Relaxed structures from a DFT study of the reaction CH3* + H* → CH4(g) (recombinative desorption) at the two atoms of one dimer (Ga-CH3 and P-H) on otherwise clean GaP(001)-2×4 with mixed dimers

They can include metastable forms and reference structures, such as a clean host or a free molecule. Learned potentials proposed many of the starting structures, and made any amorphous part.

A slab (CGa50H28P50), relaxed in r2SCAN+rVV10 with the first 56 atoms held:
129
Lattice="15.3776 0 0 0 15.3776 0 0 0 25" pbc="T T F"
H 0.835 0 6
H 3.01 0 6
H 6.854 0 6
H 8.524 0 6
H 10.698 0 6
H 14.543 0 6
H 3.01 3.844 6
H 4.679 3.844 6
H 6.854 3.844 6
H 10.698 3.844 6
H 12.368 3.844 6
H 14.543 3.844 6
H 0.835 7.689 6
H 3.01 7.689 6
H 6.854 7.689 6
H 8.524 7.689 6
H 10.698 7.689 6
H 14.543 7.689 6
H 3.01 11.533 6
H 4.679 11.533 6
H 6.854 11.533 6
H 10.698 11.533 6
H 12.368 11.533 6
H 14.543 11.533 6
P 1.922 0 6.929
P 5.767 0 6.929
P 9.611 0 6.929
P 13.455 0 6.929
P 1.922 3.844 6.929
P 5.767 3.844 6.929
P 9.611 3.844 6.929
P 13.455 3.844 6.929
P 1.922 7.689 6.929
P 5.767 7.689 6.929
P 9.611 7.689 6.929
P 13.455 7.689 6.929
P 1.922 11.533 6.929
P 5.767 11.533 6.929
P 9.611 11.533 6.929
P 13.455 11.533 6.929
Ga 1.922 1.922 8.288
Ga 5.767 1.922 8.288
Ga 9.611 1.922 8.288
Ga 13.455 1.922 8.288
Ga 1.922 5.767 8.288
Ga 5.767 5.767 8.288
Ga 9.611 5.767 8.288
Ga 13.455 5.767 8.288
Ga 1.922 9.611 8.288
Ga 5.767 9.611 8.288
Ga 9.611 9.611 8.288
Ga 13.455 9.611 8.288
Ga 1.922 13.455 8.288
Ga 5.767 13.455 8.288
Ga 9.611 13.455 8.288
Ga 13.455 13.455 8.288
P 3.849 1.915 9.618
P 11.561 1.912 9.617
P 7.705 1.975 9.622
P 7.705 5.722 9.599
P 3.85 5.772 9.625
P 11.561 5.774 9.625
P 3.85 9.594 9.622
P 11.561 9.591 9.621
P 7.705 9.661 9.625
P 7.705 13.411 9.6
P 3.849 13.466 9.624
P 11.562 13.469 9.624
P 0.021 1.959 9.731
P 0.021 5.734 9.742
P 0.02 9.641 9.73
P 0.021 13.426 9.739
Ga 3.903 0.008 10.948
Ga 7.734 7.678 10.888
Ga 7.734 15.37 10.882
Ga 11.657 0.01 10.954
Ga 3.909 3.837 10.995
Ga 11.532 3.837 10.99
Ga 7.765 3.865 11.023
Ga 3.915 7.684 10.958
Ga 11.645 7.683 10.963
Ga 3.914 11.526 10.978
Ga 11.526 11.527 10.972
Ga 7.765 11.553 11.019
Ga 0.042 0.01 11.12
Ga 0.042 7.695 11.126
Ga 0.081 3.84 11.207
Ga 0.081 11.526 11.183
P 5.844 7.625 12.233
P 9.668 7.627 12.192
P 5.835 15.34 12.223
P 9.677 15.343 12.182
P 5.857 3.886 12.364
P 9.63 3.888 12.399
P 5.854 11.579 12.357
P 9.632 11.58 12.393
P 2.058 0.039 12.506
P 13.391 3.829 12.53
P 2.062 7.681 12.511
P 13.401 11.515 12.517
P 13.457 0.039 12.553
P 2.093 3.831 12.581
P 13.452 7.68 12.557
P 2.082 11.516 12.569
Ga 3.117 13.498 13.404
Ga 12.382 13.487 13.401
Ga 3.248 1.91 13.529
Ga 12.248 1.92 13.53
Ga 3.202 5.779 13.468
Ga 12.298 5.766 13.466
Ga 3.181 9.566 13.472
Ga 12.318 9.576 13.472
Ga 9.565 1.849 13.601
Ga 5.928 1.865 13.606
Ga 5.786 9.547 13.564
Ga 9.711 9.532 13.559
Ga 5.775 5.823 13.836
Ga 9.725 5.846 13.83
Ga 5.624 13.515 13.796
Ga 9.875 13.537 13.788
Ga 7.747 14.495 14.715
P 7.749 8.959 14.866
P 7.749 1.452 15.101
Ga 7.751 6.462 15.28
H 7.763 9.691 16.08
C 7.754 6.213 17.238
H 7.754 5.144 17.459
H 6.867 6.662 17.687
H 8.642 6.661 17.684
